Relaxed crystal structures

Ba2CaSeO6 (Fm-3m), relaxed in HSE06:
{"group": "Fm-3m", "cell": {"a": 8.185}, "sites": [["Ba", "8c", 0.25, 0.25, 0.25], ["Ca", "4b", 0.5, 0.5, 0.5], ["Se", "4a", 0, 0, 0], ["O", "24e", 0.2202, 0, 0]]}

Ba2CdSeO6 (Fm-3m), relaxed in HSE06:
{"group": "Fm-3m", "cell": {"a": 8.156}, "sites": [["Ba", "8c", 0.25, 0.25, 0.25], ["Cd", "4b", 0.5, 0.5, 0.5], ["Se", "4a", 0, 0, 0], ["O", "24e", 0.2213, 0, 0]]}

Ba4CaZnSe2O12 (R-3m), relaxed in r2SCAN:
{"group": "R-3m", "cell": {"a": 5.716, "c": 28.095}, "sites": [["Ca", "3a", 0, 0, 0], ["Zn", "3b", 0, 0, 0.5], ["Se", "6c", 0, 0, 0.2488], ["Ba", "6c", 0, 0, 0.1269], ["Ba", "6c", 0, 0, 0.3775], ["O", "18h", 0.8151, 0.1849, 0.0477], ["O", "18h", 0.5132, 0.4868, 0.1227]]}

Ba4CaZnSe2O12 (R-3m), relaxed in HSE06:
{"group": "R-3m", "cell": {"a": 5.703, "c": 28.033}, "sites": [["Ca", "3a", 0, 0, 0], ["Zn", "3b", 0, 0, 0.5], ["Se", "6c", 0, 0, 0.2488], ["Ba", "6c", 0, 0, 0.1268], ["Ba", "6c", 0, 0, 0.3775], ["O", "18h", 0.8144, 0.1856, 0.0479], ["O", "18h", 0.5149, 0.4851, 0.1223]]}

Ba8Ca3HgSe4O24 (Pm-3m), relaxed in r2SCAN:
{"group": "Pm-3m", "cell": {"a": 8.217}, "sites": [["Hg", "1a", 0, 0, 0], ["Ca", "3c", 0, 0.5, 0.5], ["Se", "3d", 0.5, 0, 0], ["Se", "1b", 0.5, 0.5, 0.5], ["Ba", "8g", 0.2493, 0.2493, 0.2493], ["O", "6e", 0.279, 0, 0], ["O", "6f", 0.2785, 0.5, 0.5], ["O", "12h", 0.2215, 0.5, 0]]}

Ba6Ca2HgSe3O18 (Immm), relaxed in HSE06:
{"group": "Immm", "cell": {"a": 5.8, "b": 17.409, "c": 8.197}, "sites": [["Hg", "2a", 0, 0, 0], ["Ca", "4g", 0, 0.334, 0], ["Se", "2c", 0.5, 0.5, 0], ["Se", "4h", 0, 0.3308, 0.5], ["Ba", "4j", 0.5, 0, 0.2457], ["Ba", "8l", 0, 0.1654, 0.2478], ["O", "4i", 0, 0, 0.2795], ["O", "8l", 0, 0.3321, 0.2801], ["O", "8n", 0.2799, 0.0947, 0], ["O", "8n", 0.2801, 0.2413, 0], ["O", "8n", 0.2801, 0.4268, 0]]}

Ba6Ca2ZnSe3O18 (P-3m1), relaxed in HSE06:
{"group": "P-3m1", "cell": {"a": 5.73, "c": 14.077}, "sites": [["Zn", "1a", 0, 0, 0], ["Ca", "2d", "1/3", "2/3", 0.6687], ["Se", "2d", "1/3", "2/3", 0.163], ["Se", "1b", 0, 0, 0.5], ["Ba", "2d", "1/3", "2/3", 0.9207], ["Ba", "2c", 0, 0, 0.2439], ["Ba", "2d", "1/3", "2/3", 0.4164], ["O", "6i", 0.1819, 0.8181, 0.0879], ["O", "6i", 0.4805, 0.5195, 0.2362], ["O", "6i", 0.8522, 0.1478, 0.4261]]}
